Relaxed point defects in Ga2GeSe (I-42d)

Each is one defect in a periodic cell, named by the atoms that it adds and removes. Nearby atoms may have rearranged, and its site needn't be the most stable one. Unless it was free, the lattice is the bulk crystal's, which may come from another functional.

Ga in place of one Se atom (Ga25Ge12Se11, charge +2, atomic moments summing to 0.6 μB), relaxed in r2SCAN+rVV10:
48
Lattice="2.8518 -8.5554 -5.7649 2.8518 8.5554 -5.7649 8.5554 -2.8518 5.7649" pbc="T T T"
Ge 5.669 -2.876 -8.751
Ga 7.104 -1.499 -7.411
Ga 4.3 1.479 -7.408
Ga 4.307 -4.136 -7.217
Se 5.741 -5.642 -5.766
Ge 2.95 -2.745 -5.772
Ge 8.456 -2.723 -5.774
Ge 2.924 2.716 -5.761
Se 5.712 5.665 -5.759
Ga 5.646 0.021 -5.729
Ge 8.465 2.727 -5.724
Ga 4.206 -7.089 -4.394
Ga 12.934 -4.292 -4.427
Ga 9.896 -1.356 -4.391
Ga 4.195 4.213 -4.356
Ga 7.253 -4.215 -4.292
Ga 4.212 -1.427 -4.128
Ga 7.217 1.397 -4.121
Ge 2.879 -5.676 -2.957
Se 11.371 -2.849 -2.995
Se 5.724 -8.513 -2.947
Ge 8.565 -5.665 -2.864
Se 11.4 2.812 -2.881
Ge 8.525 5.731 -2.882
Se 5.691 -2.905 -2.774
Ge 8.574 -0.097 -2.828
Ge 2.826 0.04 -2.808
Se 5.675 2.87 -2.814
Ga 10.033 -10.091 -1.503
Ga 7.124 -7.002 -1.441
Ga 4.247 -4.463 -1.396
Ga 10 -4.348 -1.434
Ga 1.428 -1.399 -1.42
Ga 7.138 -1.371 -1.368
Ga 4.272 1.33 -1.37
Ga 9.999 1.279 -1.439
Ga 7.086 4.46 -1.442
Se 8.609 -8.538 -0.053
Ge 0.035 0.029 -0.038
Ge 5.731 0.012 0.004
Se 8.521 2.853 -0.045
Se 8.519 -2.916 0.06
Ga 10.113 -7.077 1.385
Ga 4.399 -1.411 1.414
Ga 6.941 -4.34 1.494
Ga 10.065 -1.467 1.456
Ga 7.004 1.451 1.457
Se 8.59 0.035 2.863

Se in place of one Ge atom (Ga64Ge31Se33, charge +2), relaxed in r2SCAN+rVV10:
128
Lattice="11.4072 11.4072 0 -11.4072 11.4072 0 0 11.4072 11.5299" pbc="T T T"
Ge -0.001 5.728 0.002
Se 2.851 8.55 0.003
Se -2.852 8.552 0.003
Ge -5.681 11.408 0
Ge 0.001 11.409 0.001
Ge 5.681 11.41 0.002
Se 2.853 14.25 0
Se 8.561 14.248 0.02
Se -2.85 14.252 0.004
Ge -0.001 17.087 0
Ge 5.703 17.112 0.009
Se 2.839 19.96 0.008
Se -0.001 22.805 -0.001
Ga -1.316 4.323 1.437
Ga -4.398 7.14 1.439
Ga -6.985 9.982 1.429
Ga -1.307 9.984 1.44
Ga 4.385 9.975 1.443
Ga -4.383 12.832 1.45
Ga 1.31 12.827 1.443
Ga 6.979 12.83 1.438
Ga -1.311 15.671 1.448
Ga 4.394 15.673 1.434
Ga 1.311 18.491 1.434
Ga 1.31 7.14 1.451
Ga -10.026 12.948 1.538
Ga -7 15.696 1.463
Ga -4.405 18.521 1.473
Ga -1.39 21.273 1.544
Se 2.847 5.7 2.884
Ge -0.004 8.563 2.885
Ge 5.691 8.558 2.886
Se -8.564 11.398 2.851
Se -2.849 11.403 2.888
Se 2.854 11.4 2.886
Se 8.558 11.408 2.863
Ge -5.694 14.259 2.884
Ge 0.007 14.259 2.884
Ge 5.703 14.267 2.894
Ge 11.332 14.283 2.909
Se -2.846 17.1 2.888
Se 2.859 17.105 2.876
Se 8.545 17.113 2.883
Ge 0.071 19.943 2.907
Ge 5.702 19.966 2.892
Ga -1.419 7.244 4.321
Ga -4.274 9.871 4.325
Ga 1.427 9.864 4.319
Ga 4.275 12.944 4.325
Ga -7.116 12.966 4.334
Ga -1.423 12.954 4.318
Ga -9.967 15.565 4.322
Ga -4.279 15.568 4.333
Ga 1.422 15.575 4.316
Ga 7.129 15.573 4.328
Ga -7.129 18.649 4.333
Ga -1.439 18.656 4.325
Ga 4.28 18.653 4.326
Ga -4.294 21.244 4.34
Ga 1.442 21.294 4.354
Ga -1.442 24.337 4.363
Ge -2.852 8.549 5.76
Ge 2.849 8.563 5.762
Se 0.003 11.402 5.766
Ge -2.846 14.257 5.763
Ge 2.857 14.278 5.755
Ge 8.542 14.267 5.778
Se -5.703 17.103 5.767
Se 0 17.114 5.756
Se 5.706 17.109 5.769
Ge -2.848 19.965 5.773
Ge 2.865 19.965 5.772
Se -5.71 22.809 5.777
Se -0.003 22.806 5.768
Se 5.713 22.812 5.775
Ge 2.846 25.661 5.768
Se 0.001 28.501 5.76
Ga -1.518 9.965 7.18
Ga -4.155 12.843 7.206
Ga 1.528 12.849 7.169
Ga -7.242 15.679 7.2
Ga -1.561 15.699 7.199
Ga 4.162 15.689 7.208
Ga -9.839 18.518 7.193
Ga -4.162 18.53 7.198
Ga 1.539 18.542 7.204
Ga 7.249 18.538 7.206
Ga -7.244 21.368 7.213
Ga -1.546 21.383 7.219
Ga 4.165 21.393 7.214
Ga -4.163 24.235 7.215
Ga 1.546 24.236 7.211
Ga -1.533 27.085 7.214
Ge 2.878 11.482 8.622
Ge 2.855 17.119 8.641
Ge 8.556 17.115 8.643
Se -5.698 19.958 8.647
Se 0 19.956 8.645
Ge 8.539 22.747 8.628
Ge 2.85 22.812 8.649
Se 0.004 25.658 8.646
Se 5.705 25.654 8.645
Ge 2.854 28.507 8.647
Se 0.011 14.244 8.672
Se 5.708 14.265 8.651
Ge -2.848 17.123 8.651
Se 5.703 19.953 8.652
Ge -2.846 22.823 8.65
Se 0.002 31.366 8.676
Ga -1.539 12.8 9.995
Ga -9.864 21.432 9.989
Ga -4.288 15.812 10.067
Ga 1.426 15.835 10.099
Ga -7.117 18.407 10.066
Ga -1.429 18.432 10.088
Ga 4.27 18.423 10.095
Ga -4.264 21.504 10.083
Ga 1.423 21.506 10.091
Ga 7.091 21.502 10.099
Ga -7.084 24.13 10.098
Ga -1.42 24.124 10.093
Ga 4.269 24.125 10.081
Ga -4.266 27.211 10.097
Ga 1.432 27.198 10.086
Ga -1.421 29.799 10.101
Se 2.849 14.243 11.517
Ge 5.706 17.115 11.525
Se -2.846 31.371 11.528

Ge in place of one Se atom (Ga64Ge33Se31, charge -2), relaxed in r2SCAN+rVV10:
128
Lattice="11.4072 11.4072 0 -11.4072 11.4072 0 0 11.4072 11.5299" pbc="T T T"
Ge -5.709 11.405 0.002
Ge 5.709 11.418 0.003
Se -8.561 14.253 0.009
Se 8.558 14.258 0.004
Se -2.845 19.954 0.003
Se 2.851 19.964 0.006
Ge -0.001 22.822 0.034
Ga -1.281 4.285 1.443
Ga -4.395 7.141 1.442
Ga 1.316 7.125 1.437
Ga -1.293 9.989 1.423
Ga 4.406 9.976 1.434
Ga -4.405 12.84 1.437
Ga 1.296 12.829 1.425
Ga -7.01 15.684 1.44
Ga -1.312 15.689 1.43
Ga 4.395 15.683 1.437
Ga -4.399 18.535 1.44
Ga -7.024 10.009 1.455
Ga -10.112 12.848 1.498
Ga 7.022 12.819 1.454
Ga 1.285 18.54 1.45
Ga -1.294 21.373 1.484
Se -2.854 5.707 2.877
Ge -5.713 8.561 2.88
Ge 0.002 8.558 2.876
Se -2.85 11.404 2.875
Se 2.85 11.403 2.873
Se 8.54 11.401 2.868
Ge -5.709 14.258 2.889
Ge 0.002 14.267 2.876
Ge 5.711 14.268 2.879
Ge 11.341 14.256 2.923
Se -8.563 17.098 2.883
Se -2.853 17.106 2.874
Se 2.853 17.104 2.878
Ge -5.701 19.966 2.887
Ge 0.057 19.978 2.922
Se 2.855 22.801 2.883
Ga -1.422 7.249 4.326
Ga -4.287 9.868 4.323
Ga 1.427 9.863 4.32
Ga -7.159 12.962 4.324
Ga -1.428 12.959 4.318
Ga 4.287 12.953 4.32
Ga -9.981 15.522 4.335
Ga -4.281 15.572 4.315
Ga 1.421 15.576 4.327
Ga 7.128 15.575 4.338
Ga -7.134 18.652 4.314
Ga -1.437 18.7 4.324
Ga 4.275 18.658 4.339
Ga -4.255 21.26 4.323
Ga 1.351 21.375 4.424
Ga -1.362 24.246 4.41
Ge 8.574 14.263 5.712
Ge 2.836 19.972 5.724
Ge -2.856 8.559 5.763
Ge 2.852 8.558 5.766
Se 0.001 11.406 5.766
Se 5.708 11.404 5.759
Ge -2.855 14.266 5.765
Ge 2.855 14.265 5.76
Se -5.704 17.111 5.757
Se -0.002 17.115 5.766
Se 5.705 17.111 5.772
Ge -2.849 19.986 5.809
Ge -0.003 22.823 5.764
Se 5.7 22.811 5.765
Ge 2.848 25.653 5.814
Se 0 28.514 5.768
Ga -1.431 21.457 7.109
Ga 1.437 24.166 7.11
Ga -1.55 9.981 7.211
Ga -4.163 12.83 7.201
Ga 1.552 12.838 7.208
Ga -7.246 15.688 7.191
Ga -1.544 15.695 7.206
Ga 4.167 15.682 7.214
Ga -9.864 18.531 7.205
Ga -4.158 18.54 7.187
Ga 7.248 18.536 7.212
Ga 1.559 18.559 7.205
Ga -7.243 21.395 7.203
Ga 4.12 21.382 7.205
Ga -4.109 24.246 7.192
Ga -1.551 27.064 7.204
Se -5.698 14.259 8.648
Se 0 14.255 8.649
Ge -2.851 17.125 8.649
Ge 2.853 17.114 8.643
Ge 8.561 17.107 8.64
Se -5.707 19.96 8.646
Ge -2.836 22.758 8.602
Ge 2.849 22.88 8.609
Se -5.696 25.657 8.643
Se 0.01 25.672 8.648
Ge -2.853 11.413 8.655
Ge -8.554 17.111 8.65
Se 0.004 19.952 8.65
Se 5.705 19.957 8.65
Se 11.406 19.963 8.65
Ge -8.552 22.819 8.654
Ga 1.447 21.521 10.041
Ga -1.437 24.112 10.037
Ga -1.419 12.708 10.104
Ga -4.27 15.806 10.087
Ga 1.435 15.811 10.095
Ga -7.136 18.428 10.087
Ga -1.405 18.437 10.071
Ga 4.278 18.418 10.088
Ga -9.987 21.523 10.106
Ga -4.276 21.538 10.077
Ga 7.127 21.502 10.095
Ga -7.124 24.134 10.094
Ga 4.282 24.105 10.082
Ga -4.276 27.21 10.086
Ga 1.406 27.203 10.074
Ga -1.431 29.82 10.089
Ge -5.704 17.118 11.527
Ge -0.005 17.124 11.522
Ge 5.702 17.11 11.528
Se -2.85 19.964 11.524
Se 2.857 19.964 11.528
Ge 0.002 22.818 11.495
Se -2.849 25.654 11.523
Se 2.853 25.663 11.524
Ge 0.006 28.521 11.524
